Relaxed structures: Fm-3m NaCl(100) on I-42d ZnSnP2(110)

6 cells of NaCl(100) on 2 of ZnSnP2(110), with [011] along [1-10]; the film is strained by +1.4% and −4.2% in the plane and +0.7% along its normal. The learned potential PET-MAD placed the film on the substrate, for up to three pairs of terminations. DFT then relaxed up to 6 Å on each side of the interface, with the rest of the substrate held and the rest of the film rigid, and the same atoms of each slab alone.

The interface (42 Cl, 42 Na, 48 P, 24 Sn and 24 Zn atoms), relaxed in r2SCAN+rVV10:
180
Lattice="4.5909 6.5062 0 -9.2205 6.5062 0 0 0 56" pbc="T T F"
P 1.235 3.892 7.027
P -1.08 10.398 7.027
P -1.019 0.788 7.091
P -3.334 7.294 7.091
Zn -0.829 3.083 7.685
Sn -5.507 6.217 7.651
Sn 1.399 6.217 7.651
Zn -3.144 9.589 7.685
Zn 2.241 3.29 9.123
Zn -0.074 9.797 9.123
P -2.381 3.985 9.178
Sn -9.19 6.495 9.238
Sn -2.284 6.495 9.238
P -4.696 10.491 9.178
P -6.864 7.426 9.348
P 0.041 7.426 9.348
P -5.707 4.122 11.137
P 1.199 4.122 11.137
Sn -1.162 3.244 11.254
Zn -5.755 6.502 11.263
Zn 1.151 6.502 11.263
P -3.501 7.238 11.336
P 3.405 7.238 11.336
Sn -3.476 9.75 11.254
P -6.97 7.248 13.15
P -0.065 7.248 13.15
Zn 0 0 13.237
Sn -4.61 3.253 13.237
Sn 2.296 3.253 13.237
Zn -2.315 6.506 13.237
P -2.26 4.138 13.324
P -4.575 10.644 13.324
P -1.102 0.884 15.14
P -3.417 7.391 15.14
Zn -1.157 3.253 15.227
Sn -5.768 6.506 15.227
Sn 1.138 6.506 15.227
Zn -3.472 9.759 15.227
P 1.093 3.995 15.315
P -1.222 10.502 15.315
P -2.36 3.995 17.131
P -4.675 10.502 17.131
Sn 0 0 17.218
Zn -4.61 3.253 17.218
Zn 2.296 3.253 17.218
Sn -2.315 6.506 17.218
P -6.87 7.391 17.305
P 0.036 7.391 17.305
P -5.713 4.138 19.122
P 1.193 4.138 19.122
Sn -1.157 3.253 19.209
Zn -5.768 6.506 19.209
Zn 1.138 6.506 19.209
Sn -3.472 9.759 19.209
P -3.518 7.248 19.296
P 3.388 7.248 19.296
P -6.97 7.248 21.112
P -0.065 7.248 21.112
Zn 0 0 21.2
Sn -4.61 3.253 21.2
Sn 2.296 3.253 21.2
Zn -2.315 6.506 21.2
P -2.26 4.138 21.287
P -4.575 10.644 21.287
P -1.102 0.884 23.103
P -3.417 7.391 23.103
Zn -1.157 3.253 23.19
Sn -5.768 6.506 23.19
Sn 1.138 6.506 23.19
Zn -3.472 9.759 23.19
P 1.093 3.995 23.277
P -1.222 10.502 23.277
P -2.36 3.985 25.087
P -4.663 10.482 25.093
Zn -4.618 3.268 25.193
Sn -2.327 6.5 25.18
Zn -6.91 9.748 25.168
Sn -4.621 12.993 25.161
P -6.863 7.38 25.286
P 0.028 7.398 25.269
Sn -1.103 3.227 27.142
P -5.731 4.187 27.125
P 1.22 4.163 27.07
Zn 1.107 6.523 27.197
P 3.376 7.224 27.233
Sn -3.476 9.758 27.205
Zn -5.858 6.562 27.301
P -3.574 7.244 27.257
Zn -2.013 6.353 28.717
Zn -8.904 6.365 28.755
Sn 0.222 9.487 28.848
Sn -6.776 9.59 28.974
P -2.171 4.073 29.236
P 0.087 7.104 29.24
P -4.496 10.592 29.343
P -6.839 7.168 29.371
Cl 1.211 4.045 31.16
Cl -4.549 3.255 31.89
Na -1.741 3.65 32.032
Na 0.562 6.973 32.023
Cl -1.333 0.954 32.093
Na -4.909 5.981 32.072
Cl -2.169 6.393 32.14
Na -7.849 7.892 32.149
Na -2.639 9.116 32.123
Na -5.496 11.284 32.216
Cl -5.242 8.607 32.405
Cl -2.895 11.773 32.412
Cl -1.736 3.691 34.847
Cl 0.539 6.921 34.838
Na -1.364 0.977 34.909
Na -4.456 3.162 34.895
Na -2.173 6.411 34.918
Na -7.513 5.314 35.049
Cl -4.82 5.84 34.994
Cl -7.929 8.069 34.974
Na -5.207 8.557 35.047
Cl -2.51 9.099 35.001
Cl -5.66 11.29 34.995
Na 0.923 4.231 35.08
Cl -1.373 0.98 37.772
Cl -4.447 3.149 37.772
Na -1.762 3.691 37.772
Cl 0.922 4.233 37.772
Cl -7.52 5.317 37.772
Na -4.836 5.86 37.772
Cl -2.151 6.402 37.772
Na 0.533 6.944 37.772
Na -7.909 8.028 37.772
Cl -5.225 8.57 37.772
Na -2.54 9.113 37.772
Na -5.614 11.281 37.772
Na -1.373 0.98 40.567
Na -4.447 3.149 40.567
Cl -1.762 3.691 40.567
Na 0.922 4.233 40.567
Na -7.52 5.317 40.567
Cl -4.836 5.86 40.567
Na -2.151 6.402 40.567
Cl 0.533 6.944 40.567
Cl -7.909 8.028 40.567
Na -5.225 8.57 40.567
Cl -2.54 9.113 40.567
Cl -5.614 11.281 40.567
Cl -1.373 0.98 43.363
Cl -4.447 3.149 43.363
Na -1.762 3.691 43.363
Cl 0.922 4.233 43.363
Cl -7.52 5.317 43.363
Na -4.836 5.86 43.363
Cl -2.151 6.402 43.363
Na 0.533 6.944 43.363
Na -7.909 8.028 43.363
Cl -5.225 8.57 43.363
Na -2.54 9.113 43.363
Na -5.614 11.281 43.363
Cl -1.759 3.693 46.144
Cl -4.832 5.862 46.144
Cl 0.537 6.946 46.144
Cl -7.906 8.031 46.144
Cl -2.537 9.115 46.144
Cl -5.611 11.284 46.144
Na -1.363 0.987 46.174
Na -4.437 3.156 46.174
Na 0.932 4.24 46.174
Na -7.51 5.325 46.174
Na -2.141 6.409 46.174
Na -5.215 8.578 46.174
Na -1.76 3.694 48.895
Na -4.834 5.863 48.895
Na 0.535 6.947 48.895
Na -7.907 8.031 48.895
Na -2.538 9.116 48.895
Na -5.612 11.285 48.895
Cl -1.371 0.982 49.005
Cl -4.445 3.15 49.005
Cl 0.924 4.235 49.005
Cl -7.519 5.319 49.005
Cl -2.15 6.404 49.005
Cl -5.223 8.572 49.005

The strained slab of Fm-3m NaCl(100) alone (42 Cl and 42 Na atoms), relaxed in r2SCAN+rVV10:
84
Lattice="4.5909 6.5062 0 -9.2205 6.5062 0 0 0 30.24" pbc="T T F"
Cl -1.381 0.986 6.688
Cl -4.453 3.153 6.69
Cl 0.915 4.238 6.706
Cl -7.527 5.322 6.688
Cl -2.158 6.407 6.685
Cl -5.233 8.576 6.689
Na -1.769 3.698 6.799
Na -4.841 5.864 6.8
Na 0.525 6.949 6.799
Na -7.919 8.036 6.803
Na -2.546 9.118 6.799
Na -5.622 11.289 6.804
Na -1.383 0.985 9.501
Na -4.454 3.152 9.504
Cl -1.771 3.695 9.542
Na 0.914 4.238 9.518
Na -7.528 5.322 9.509
Cl -4.843 5.863 9.541
Na -2.159 6.406 9.5
Cl 0.525 6.949 9.542
Cl -7.918 8.031 9.544
Na -5.232 8.574 9.505
Cl -2.548 9.116 9.541
Cl -5.621 11.286 9.544
Cl -1.382 0.982 12.322
Cl -4.455 3.151 12.322
Na -1.771 3.693 12.322
Cl 0.913 4.235 12.322
Cl -7.529 5.319 12.322
Na -4.845 5.862 12.322
Cl -2.16 6.404 12.322
Na 0.525 6.946 12.322
Na -7.918 8.03 12.322
Cl -5.234 8.572 12.322
Na -2.549 9.115 12.322
Na -5.622 11.283 12.322
Na -1.382 0.982 15.117
Na -4.455 3.151 15.117
Cl -1.771 3.693 15.117
Na 0.913 4.235 15.117
Na -7.529 5.319 15.117
Cl -4.845 5.862 15.117
Na -2.16 6.404 15.117
Cl 0.525 6.946 15.117
Cl -7.918 8.03 15.117
Na -5.234 8.572 15.117
Cl -2.549 9.115 15.117
Cl -5.622 11.283 15.117
Cl -1.382 0.982 17.913
Cl -4.455 3.151 17.913
Na -1.771 3.693 17.913
Cl 0.913 4.235 17.913
Cl -7.529 5.319 17.913
Na -4.845 5.862 17.913
Cl -2.16 6.404 17.913
Na 0.525 6.946 17.913
Na -7.918 8.03 17.913
Cl -5.234 8.572 17.913
Na -2.549 9.115 17.913
Na -5.622 11.283 17.913
Na -1.372 0.989 20.724
Na -4.445 3.158 20.724
Cl -1.768 3.695 20.694
Na 0.923 4.242 20.724
Na -7.519 5.327 20.724
Cl -4.841 5.864 20.694
Na -2.15 6.411 20.724
Cl 0.528 6.948 20.694
Cl -7.915 8.033 20.694
Na -5.223 8.58 20.724
Cl -2.546 9.117 20.694
Cl -5.619 11.286 20.694
Na -1.769 3.696 23.445
Na -4.843 5.865 23.445
Na 0.526 6.949 23.445
Na -7.916 8.034 23.445
Na -2.547 9.118 23.445
Na -5.62 11.287 23.445
Cl -1.38 0.984 23.555
Cl -4.454 3.152 23.555
Cl 0.915 4.237 23.555
Cl -7.527 5.321 23.555
Cl -2.158 6.405 23.555
Cl -5.232 8.574 23.555
